Relaxed structures: Fm-3m Pt(110) on Fd-3m ZrW2(110)

4 cells of Pt(110) on 1 of ZrW2(110), with [1-10] along [1-10]; the film is strained by −3.4% and −3.4% in the plane and +6.5% along its normal. The learned potential PET-MAD placed the film on the substrate, for up to three pairs of terminations. DFT then relaxed up to 6 Å on each side of the interface, with the rest of the substrate held and the rest of the film rigid, and the same atoms of each slab alone.

The interface (Pt36W20Zr10), relaxed in r2SCAN+rVV10:
66
Lattice="5.3788 0 0 0 7.6068 0 0 0 38.4" pbc="T T F"
W 1.351 4.753 6.712
W 4.04 4.754 6.713
Zr 0.004 1.954 6.759
Zr 2.691 7.557 6.759
W 2.697 2.848 7.859
W 0.004 6.658 7.855
W 1.346 0.949 9.236
W 4.037 0.951 9.236
Zr 0.002 3.826 9.258
Zr 2.69 5.677 9.256
W 2.691 2.849 10.622
W 0.002 6.658 10.622
Zr 2.689 0 11.952
Zr 0 1.902 11.952
W 1.345 4.754 11.952
W 4.034 4.754 11.952
W 2.689 2.853 13.296
W 0 6.656 13.296
Zr 5.375 3.799 14.636
Zr 2.685 5.71 14.636
W 1.341 0.951 14.666
W 4.031 0.951 14.666
W 2.683 2.833 16.015
W 5.373 6.676 16.015
W 1.333 4.754 17.221
W 4.022 4.755 17.221
Zr 2.682 -0.001 17.362
Zr 5.371 1.902 17.363
W 2.673 3.042 18.843
W 5.362 6.466 18.843
Pt 5.351 3.916 19.433
Pt 2.662 5.592 19.433
Pt 1.35 0.938 19.65
Pt 4.039 0.964 19.651
Pt 1.404 2.93 21.427
Pt 4.094 6.578 21.427
Pt 4.037 2.908 21.47
Pt 1.349 6.601 21.471
Pt 2.712 0.941 22.838
Pt 0.023 0.961 22.838
Pt 0.026 4.742 22.939
Pt 2.716 4.766 22.939
Pt 1.37 2.828 24.368
Pt 4.055 2.825 24.366
Pt 1.366 6.683 24.366
Pt 4.06 6.681 24.368
Pt 0.027 0.951 25.845
Pt 2.717 0.951 25.845
Pt 0.027 4.754 25.845
Pt 2.717 4.754 25.845
Pt 1.373 2.853 27.321
Pt 4.062 2.853 27.321
Pt 1.373 6.657 27.321
Pt 4.062 6.657 27.321
Pt 0.029 0.953 28.82
Pt 2.719 0.953 28.82
Pt 0.029 4.756 28.82
Pt 2.719 4.756 28.82
Pt 1.376 2.854 30.346
Pt 4.066 2.854 30.346
Pt 1.376 6.657 30.346
Pt 4.066 6.657 30.346
Pt 0.036 0.952 31.681
Pt 2.725 0.952 31.681
Pt 0.036 4.755 31.681
Pt 2.725 4.755 31.681

The strained slab of Fm-3m Pt(110) alone (Pt36), relaxed in r2SCAN+rVV10:
36
Lattice="5.3788 0 0 0 7.6068 0 0 0 25.6" pbc="T T F"
Pt 0.49 0.948 7.009
Pt 3.179 0.948 7.009
Pt 0.49 4.751 7.009
Pt 3.179 4.751 7.009
Pt 1.833 2.849 8.342
Pt 4.522 2.849 8.342
Pt 1.833 6.653 8.342
Pt 4.522 6.653 8.342
Pt 0.486 0.947 9.859
Pt 3.175 0.947 9.859
Pt 0.486 4.751 9.859
Pt 3.175 4.751 9.859
Pt 1.83 2.849 11.33
Pt 4.519 2.849 11.33
Pt 1.83 6.652 11.33
Pt 4.519 6.652 11.33
Pt 0.485 0.947 12.802
Pt 3.174 0.947 12.802
Pt 0.485 4.751 12.802
Pt 3.174 4.751 12.802
Pt 1.83 2.85 14.278
Pt 4.52 2.85 14.278
Pt 1.83 6.653 14.278
Pt 4.52 6.653 14.278
Pt 0.487 0.949 15.776
Pt 3.176 0.949 15.776
Pt 0.487 4.753 15.776
Pt 3.176 4.753 15.776
Pt 1.834 2.85 17.302
Pt 4.523 2.85 17.302
Pt 1.834 6.654 17.302
Pt 4.523 6.654 17.302
Pt 0.493 0.948 18.638
Pt 3.182 0.948 18.638
Pt 0.493 4.752 18.638
Pt 3.182 4.752 18.638

The interface (Pt36W20Zr10), relaxed in r2SCAN+rVV10:
66
Lattice="5.3788 0 0 0 7.6068 0 0 0 40.32" pbc="T T F"
W 2.695 2.955 7.444
W 0.006 6.556 7.44
W 1.348 0.947 8.496
W 4.037 0.947 8.498
Zr 0.004 3.793 8.619
Zr 2.695 5.71 8.62
W 2.692 2.862 9.904
W 0.004 6.644 9.905
Zr 0 1.9 11.221
Zr 2.689 7.605 11.22
W 1.347 4.753 11.261
W 4.036 4.753 11.261
W 2.689 2.853 12.599
W 0 6.656 12.599
W 1.345 0.951 13.944
W 4.034 0.951 13.944
Zr 0 3.803 13.944
Zr 2.689 5.705 13.944
W 2.689 2.828 15.292
W -0.001 6.681 15.292
W 1.343 4.754 16.612
W 4.033 4.755 16.612
Zr 2.688 0.014 16.711
Zr 5.378 1.889 16.711
W 2.688 2.791 17.963
W 5.377 6.718 17.963
Zr 5.377 3.906 19.146
Zr 2.688 5.603 19.144
W 1.341 0.951 19.567
W 4.031 0.952 19.567
Pt 2.685 3.134 20.588
Pt 5.375 6.375 20.591
Pt 5.375 2.61 21.32
Pt 2.685 6.899 21.318
Pt 1.341 4.754 22.376
Pt 4.029 4.754 22.376
Pt 1.339 0.95 22.731
Pt 4.029 0.951 22.731
Pt 5.373 2.911 24.049
Pt 2.684 2.955 24.021
Pt 2.684 6.597 24.048
Pt 5.373 6.553 24.022
Pt 1.338 0.951 25.525
Pt 4.027 0.951 25.525
Pt 1.338 4.754 25.533
Pt 4.028 4.754 25.533
Pt 2.682 2.853 27
Pt 5.372 2.853 27
Pt 2.682 6.656 27
Pt 5.372 6.656 27
Pt 1.338 0.952 28.476
Pt 4.028 0.952 28.476
Pt 1.338 4.755 28.476
Pt 4.028 4.755 28.476
Pt 2.684 2.854 29.974
Pt 5.374 2.854 29.974
Pt 2.684 6.658 29.974
Pt 5.374 6.658 29.974
Pt 1.341 0.952 31.5
Pt 4.031 0.952 31.5
Pt 1.341 4.756 31.5
Pt 4.031 4.756 31.5
Pt 0.001 2.854 32.835
Pt 2.69 2.854 32.835
Pt 0.001 6.657 32.835
Pt 2.69 6.657 32.835

The interface (Pt36W20Zr10), relaxed in r2SCAN+rVV10:
66
Lattice="5.3788 0 0 0 7.6068 0 0 0 40.32" pbc="T T F"
W 2.69 2.827 7.172
W 1.328 0.921 8.248
W 4.058 0.925 8.252
Zr 0.005 3.715 8.348
Zr 2.692 5.623 8.336
W 0.006 6.653 9.466
W 2.693 2.855 9.629
Zr 0.002 1.87 10.902
W 1.336 4.777 10.908
W 4.048 4.777 10.909
Zr 2.69 7.596 10.878
W 2.691 2.857 12.275
W 0.001 6.663 12.263
W 1.345 0.951 13.598
W 4.034 0.951 13.598
Zr 0 3.803 13.598
Zr 2.689 5.705 13.598
W 0 6.656 14.939
W 2.69 2.853 14.956
Zr 2.69 0.021 16.282
Zr 0 1.897 16.298
W 1.344 4.74 16.303
W 4.036 4.741 16.302
W 0 6.682 17.604
W 2.69 2.841 17.695
W 1.311 0.924 18.924
W 4.069 0.924 18.924
Zr 2.689 5.763 18.867
Zr 0 3.747 18.978
W 2.689 3.036 20.432
Pt 1.306 5.115 21.034
Pt 4.073 5.116 21.033
Pt 2.692 0.588 21.142
Pt 0.002 1.223 21.213
Pt 1.371 3.018 22.793
Pt 4.015 3.018 22.791
Pt 1.325 6.865 22.966
Pt 4.063 6.866 22.965
Pt 0.004 1.191 24.344
Pt 0.004 4.902 24.29
Pt 2.694 4.922 24.276
Pt 2.693 1.179 24.376
Pt 1.349 3.074 25.806
Pt 4.037 3.074 25.806
Pt 1.348 6.844 25.812
Pt 4.038 6.844 25.812
Pt 0.003 1.155 27.287
Pt 2.692 1.155 27.287
Pt 0.003 4.958 27.287
Pt 2.692 4.958 27.287
Pt 1.348 3.057 28.763
Pt 4.037 3.057 28.763
Pt 1.348 6.861 28.763
Pt 4.037 6.861 28.763
Pt 0.005 1.157 30.262
Pt 2.694 1.157 30.262
Pt 0.005 4.96 30.262
Pt 2.694 4.96 30.262
Pt 1.351 3.058 31.788
Pt 4.041 3.058 31.788
Pt 1.351 6.861 31.788
Pt 4.041 6.861 31.788
Pt 0.011 1.156 33.123
Pt 2.7 1.156 33.123
Pt 0.011 4.959 33.123
Pt 2.7 4.959 33.123
